Trigonal In2HfCl6 from first principles

This crystal was derived from In2TiF6 (P-3m1; itself a constructed crystal) by replacing F by Cl, then replacing Ti by Hf.

The geometry is from r2SCAN+rVV10 (VASP, 500 eV cutoff) under symmetry constraints. Single-point runs followed with the hybrid HSE06 (VASP) and the hybrid DD-RSH-CAM (VASP). Values from rev-vdW-DF2 (Quantum ESPRESSO) follow a separate relaxation.

Computing times, on virtual CPUs of a shared Intel Xeon server
Method | k-points | One run
r2SCAN+rVV10 (VASP) | 4×4×4 | not given
rev-vdW-DF2 (Quantum ESPRESSO) | 4×4×4 | 2.6 min on 6 CPUs
r2SCAN (GPAW) | 4×4×4 | not given
SCAN+rVV10 (VASP) | 4×4×4 | not given
HSE06 (VASP) | 2×2×3 | not given
DD-RSH-CAM (VASP) | 2×2×3 | not given
HSE06+BSE (VASP) | 4×4×5 | not given
One run is the wall time to compute the 9-atom cell from scratch, at fixed geometry with those k-points, plus any analysis of its bands, orbitals and charges, which differs between methods. One run of DD-RSH-CAM (VASP) leaves out the run for its permittivity. The time of a method with +BSE in its name includes its semilocal bands and screening, but not the run whose gap it borrows.

DD-RSH-CAM is a range-separated dielectric-dependent hybrid on PBE, with full exact exchange at short range and a share 1/ε∞ at long range. Its range is here the published mean, and isn't fitted. By the cell's electronic permittivity in PBEsol, 1/ε∞ is 22.9%.

Property | Method and value
Band gap (eV) | r2SCAN+rVV10 gives 3.21, HSE06 gives 3.85, rev-vdW-DF2 gives 3.05, DD-RSH-CAM gives 4.54
Formation energy (eV/atom) | r2SCAN+rVV10 gives −1.698, rev-vdW-DF2 gives −1.612
Volume per atom (Å³) | r2SCAN+rVV10 gives 26.73, rev-vdW-DF2 gives 27.32
Harmonic-mean electron mass (m_e) | r2SCAN+rVV10 gives 0.762
Harmonic-mean hole mass (m_e) | r2SCAN+rVV10 gives 0.87

In r2SCAN+rVV10 the gap is indirect; the valence edge is mainly Cl p and In s; the conduction edge is mainly Hf d. Excitons were added by the Bethe-Salpeter equation (HSE06+BSE, in VASP), on r2SCAN bands moved rigidly to the gap of HSE06. In tests, such excitons' binding energies lay 10 to 90% above those of published calculations. The ions are held still. In a polar crystal their screening weakens the real binding, at times severalfold if it is well under 1 eV. The equation's k-mesh and limited bands can put its refractive index 5% off, or 10% near the absorption edge. HSE06's gap is often 1 to 3 eV too narrow in a wide-gap crystal, and about 1 eV in a thin film, which puts the excitons too low by as much, and an index up to 15% too high. In HSE06+BSE, the lowest direct exciton's binding energy is 0.67 eV, the lowest bright exciton's energy is 3.54 eV and the mean refractive index at 589 nm is 2.31. The binding energy counts from the smallest direct gap, and that exciton is dark or weak.

data_In2HfCl6
_symmetry_space_group_name_H-M 'P-3m1'
_symmetry_Int_Tables_number 164
_cell_length_a 6.975
_cell_length_b 6.975
_cell_length_c 5.711
_cell_angle_alpha 90
_cell_angle_beta 90
_cell_angle_gamma 120
loop_
_atom_site_label
_atom_site_fract_x
_atom_site_fract_y
_atom_site_fract_z
Cl1 0.3341 0.167 0.2402
Hf1 0 0 0
In1 0.3333 0.6667 0.2094

Hf has 6 Cl at 2.44 Å.